Relaxed structures: Ta(110) on La2O3(0001) (A-type sesquioxide structure)

The metal film is strained to fit the substrate, and the learned potential PET-MAD placed it. DFT then relaxed the substrate's upper half and the film's two nearest planes, with the rest of the film rigid.

The substrate's slab alone (28 La and 42 O atoms), relaxed in r2SCAN+rVV10:
70
Lattice="0 6.8046 0 -13.7503 3.4023 0 0 0 30.6857" pbc="T T F"
O -7.852 2.272 5.5
O -3.923 2.272 5.5
O -13.745 5.675 5.5
O -9.816 5.675 5.5
O -5.888 5.675 5.5
O -1.959 5.675 5.5
O -11.781 9.077 5.5
La -1.947 1.147 6.103
La -11.769 4.549 6.103
La -7.84 4.549 6.103
La -3.911 4.549 6.103
La -13.733 7.951 6.103
La -9.804 7.951 6.103
La -5.875 7.951 6.103
O -9.841 3.388 7.605
O -5.912 3.388 7.605
O -1.983 3.388 7.605
O -11.805 6.79 7.605
O -7.876 6.79 7.605
O -3.948 6.79 7.605
O -0.019 6.79 7.605
La -7.853 2.271 9.084
La -3.925 2.271 9.084
La -13.746 5.673 9.084
La -9.818 5.673 9.084
La -5.889 5.673 9.084
La -1.96 5.673 9.084
La -11.782 9.076 9.084
O -1.964 1.134 9.743
O -11.786 4.536 9.743
O -7.857 4.536 9.743
O -3.929 4.536 9.743
O 0 4.536 9.743
O -9.822 7.939 9.743
O -5.893 7.939 9.743
O -7.857 2.268 11.527
O -3.929 2.268 11.527
O 0 2.268 11.527
O -9.822 5.671 11.527
O -5.893 5.671 11.527
O -1.964 5.671 11.527
O -11.786 9.073 11.527
La -1.964 1.132 12.183
La -11.785 4.534 12.183
La -7.856 4.534 12.183
La -3.928 4.534 12.183
La 0.001 4.534 12.183
La -9.821 7.937 12.183
La -5.892 7.937 12.183
O -0.005 0.007 13.665
O -9.827 3.409 13.665
O -5.898 3.409 13.665
O -1.969 3.409 13.665
O -11.791 6.812 13.665
O -7.862 6.812 13.665
O -3.934 6.812 13.665
La -7.859 2.256 15.169
La -3.93 2.256 15.169
La -0.002 2.256 15.169
La -9.823 5.658 15.169
La -5.895 5.658 15.169
La -1.966 5.658 15.169
La -11.788 9.061 15.169
O -1.968 1.128 15.773
O -11.789 4.53 15.773
O -7.861 4.53 15.773
O -3.932 4.53 15.773
O -0.003 4.53 15.773
O -9.825 7.933 15.773
O -5.896 7.933 15.773

The strained film alone (48 Ta atoms), relaxed in r2SCAN+rVV10:
48
Lattice="0 6.8046 0 -13.7503 3.4023 0 0 0 30.6857" pbc="T T F"
Ta -4.707 2.161 18.136
Ta -0.124 2.161 18.136
Ta -11.582 3.862 18.136
Ta -6.999 3.862 18.136
Ta -2.415 3.862 18.136
Ta -9.291 5.563 18.136
Ta -4.707 5.563 18.136
Ta -0.124 5.563 18.136
Ta -11.582 7.264 18.136
Ta -6.999 7.264 18.136
Ta -2.415 7.264 18.136
Ta -9.291 8.966 18.136
Ta -0.123 0.46 20.335
Ta -6.999 2.161 20.335
Ta -2.415 2.161 20.335
Ta -9.29 3.862 20.335
Ta -4.707 3.862 20.335
Ta -0.123 3.862 20.335
Ta -11.582 5.563 20.335
Ta -6.999 5.563 20.335
Ta -2.415 5.563 20.335
Ta -9.29 7.264 20.335
Ta -4.707 7.264 20.335
Ta -11.582 8.965 20.335
Ta -4.707 2.16 22.625
Ta -0.124 2.16 22.625
Ta -11.582 3.862 22.625
Ta -6.999 3.862 22.625
Ta -2.415 3.862 22.625
Ta -9.29 5.563 22.625
Ta -4.707 5.563 22.625
Ta -0.124 5.563 22.625
Ta -11.582 7.264 22.625
Ta -6.999 7.264 22.625
Ta -2.415 7.264 22.625
Ta -9.29 8.965 22.625
Ta -0.124 0.459 24.955
Ta -6.999 2.16 24.955
Ta -2.415 2.16 24.955
Ta -9.29 3.862 24.955
Ta -4.707 3.862 24.955
Ta -0.124 3.862 24.955
Ta -11.582 5.563 24.955
Ta -6.999 5.563 24.955
Ta -2.415 5.563 24.955
Ta -9.29 7.264 24.955
Ta -4.707 7.264 24.955
Ta -11.582 8.965 24.955
